Relaxed surfaces of SrBa5In4O12 (Cmmm)

Miller indices refer to the conventional cell with roughly a = 5.9 Å, b = 21.4 Å, c = 5.9 Å. A slab's termination, or an adsorbate's site, needn't be the most stable one. Unless it was free, the lattice is the bulk crystal's, which may come from another functional.

A (010) slab with CO added as an adsorbate (10 Ba, 1 C, 8 In, 25 O and 2 Sr atoms), relaxed in r2SCAN with the first 24 atoms held:
46
Lattice="5.9206 5.9213 0 -5.9206 5.9213 0 0 0 24.2158" pbc="T T F"
O 0 0 6.668
O -2.96 2.961 6.669
O 2.96 2.961 6.669
O 0 5.921 6.668
Ba -2.96 5.921 6.949
Ba 2.96 5.921 6.949
Ba 0 2.961 7.005
Ba 0 8.882 7.005
In 0 0 8.729
In -2.96 2.961 8.729
In 2.96 2.961 8.729
In 0 5.921 8.729
O -1.452 1.509 9.13
O 1.452 1.509 9.13
O -1.452 4.412 9.13
O 1.452 4.412 9.13
O -1.452 7.43 9.13
O 1.452 7.43 9.13
O -1.452 10.334 9.13
O 1.452 10.334 9.13
Sr 0 2.961 10.858
Ba -2.96 5.921 10.858
Ba 2.96 5.921 10.858
Sr 0 8.882 10.858
O 1.44 1.548 12.449
O -1.448 1.558 12.546
O 1.464 7.434 12.474
O -1.439 7.519 12.469
O 1.389 10.346 12.558
O 1.41 4.403 12.686
O -1.495 4.478 12.67
In 2.931 2.949 12.908
O 4.376 4.478 12.879
In 2.927 8.901 12.928
In -0.012 0.049 13.018
In -0.027 5.986 12.997
Ba 0.003 2.937 14.751
Ba -0.034 8.917 14.811
Ba -3.032 5.715 14.864
Ba 2.803 6.194 14.896
O -5.635 6.181 15.034
O 0.067 6.235 15.028
O 2.88 8.897 15.01
O -2.954 8.343 15.056
C 2.744 3.512 15.849
O 3.769 3.957 16.415

A (010) slab with CO added as an adsorbate (10 Ba, 1 C, 8 In, 25 O and 2 Sr atoms), relaxed in r2SCAN with the first 24 atoms held:
46
Lattice="5.9206 5.9213 0 -5.9206 5.9213 0 0 0 24.2158" pbc="T T F"
O 0 0 6.668
O -2.96 2.961 6.669
O 2.96 2.961 6.669
O 0 5.921 6.668
Ba -2.96 5.921 6.949
Ba 2.96 5.921 6.949
Ba 0 2.961 7.005
Ba 0 8.882 7.005
In 0 0 8.729
In -2.96 2.961 8.729
In 2.96 2.961 8.729
In 0 5.921 8.729
O -1.452 1.509 9.13
O 1.452 1.509 9.13
O -1.452 4.412 9.13
O 1.452 4.412 9.13
O -1.452 7.43 9.13
O 1.452 7.43 9.13
O -1.452 10.334 9.13
O 1.452 10.334 9.13
Sr 0 2.961 10.858
Ba -2.96 5.921 10.858
Ba 2.96 5.921 10.858
Sr 0 8.882 10.858
O -1.428 4.387 12.441
O 1.447 4.325 12.536
O -1.391 7.441 12.546
O 1.434 10.265 12.46
O -1.456 10.352 12.481
O -1.386 1.482 12.716
O 1.529 7.36 12.692
In 0.012 5.874 12.927
O -4.384 7.303 12.895
In 0.028 11.766 12.919
In -2.935 2.972 13.002
In -2.922 8.862 13.018
Ba -0.078 3.146 14.825
Ba 3.012 5.809 14.825
Ba 0.012 8.655 14.755
Ba -2.922 5.902 14.945
O -2.866 3.269 15.028
O -0.041 5.857 15.005
O -2.682 9.11 15.039
O 0.051 11.27 15.069
C -0.187 0.479 15.911
O 0.837 0.925 16.476

A (010) slab with CO added as an adsorbate (10 Ba, 1 C, 8 In, 25 O and 2 Sr atoms), relaxed in r2SCAN with the first 24 atoms held:
46
Lattice="5.9206 5.9213 0 -5.9206 5.9213 0 0 0 24.2158" pbc="T T F"
O 0 0 6.668
O -2.96 2.961 6.669
O 2.96 2.961 6.669
O 0 5.921 6.668
Ba -2.96 5.921 6.949
Ba 2.96 5.921 6.949
Ba 0 2.961 7.005
Ba 0 8.882 7.005
In 0 0 8.729
In -2.96 2.961 8.729
In 2.96 2.961 8.729
In 0 5.921 8.729
O -1.452 1.509 9.13
O 1.452 1.509 9.13
O -1.452 4.412 9.13
O 1.452 4.412 9.13
O -1.452 7.43 9.13
O 1.452 7.43 9.13
O -1.452 10.334 9.13
O 1.452 10.334 9.13
Sr 0 2.961 10.858
Ba -2.96 5.921 10.858
Ba 2.96 5.921 10.858
Sr 0 8.882 10.858
O 1.429 4.33 12.463
O -1.451 4.398 12.514
O -1.441 10.33 12.468
O 1.445 10.299 12.479
O -1.429 7.428 12.613
O 1.483 7.395 12.602
O -1.406 1.48 12.701
In 0.022 5.879 12.922
O -4.41 7.325 12.904
In 0.01 11.775 12.916
In -2.939 2.952 12.996
In -2.928 8.893 13.019
Ba 0.058 8.67 14.745
Ba 0.14 3.149 14.836
Ba -2.918 5.809 14.86
Ba 2.997 5.905 14.893
O -3.126 3.168 15.025
O 2.968 3.308 15.038
O 0.031 5.862 15
O -0.079 11.289 15.064
C -0.184 0.489 15.944
O -5.014 6.788 16.43

A (010) slab (10 Ba, 8 In, 24 O and 2 Sr atoms), relaxed in r2SCAN with the first 24 atoms held:
44
Lattice="5.9206 5.9213 0 -5.9206 5.9213 0 0 0 24.2158" pbc="T T F"
O 0 0 6.668
O -2.96 2.961 6.669
O 2.96 2.961 6.669
O 0 5.921 6.668
Ba -2.96 5.921 6.949
Ba 2.96 5.921 6.949
Ba 0 2.961 7.005
Ba 0 8.882 7.005
In 0 0 8.729
In -2.96 2.961 8.729
In 2.96 2.961 8.729
In 0 5.921 8.729
O -1.452 1.509 9.13
O 1.452 1.509 9.13
O -1.452 4.412 9.13
O 1.452 4.412 9.13
O -1.452 7.43 9.13
O 1.452 7.43 9.13
O -1.452 10.334 9.13
O 1.452 10.334 9.13
Sr 0 2.961 10.858
Ba -2.96 5.921 10.858
Ba 2.96 5.921 10.858
Sr 0 8.882 10.858
O 1.438 1.527 12.511
O 1.443 7.442 12.525
O -1.461 1.517 12.594
O -1.454 4.417 12.635
O 1.446 4.425 12.599
O -1.457 7.444 12.581
O 1.44 10.342 12.589
O -1.457 10.343 12.658
In -0.007 0.013 12.988
In -2.971 2.976 12.987
In 2.95 2.971 12.988
In -0.012 5.933 12.987
Ba 0.032 2.919 14.701
Ba 0.032 8.838 14.702
Ba -3.061 6.022 14.789
Ba 2.861 6.026 14.77
O -5.747 6.073 15.042
O 0.155 6.068 15.041
O -3.078 8.718 15.043
O 2.844 8.73 15.043
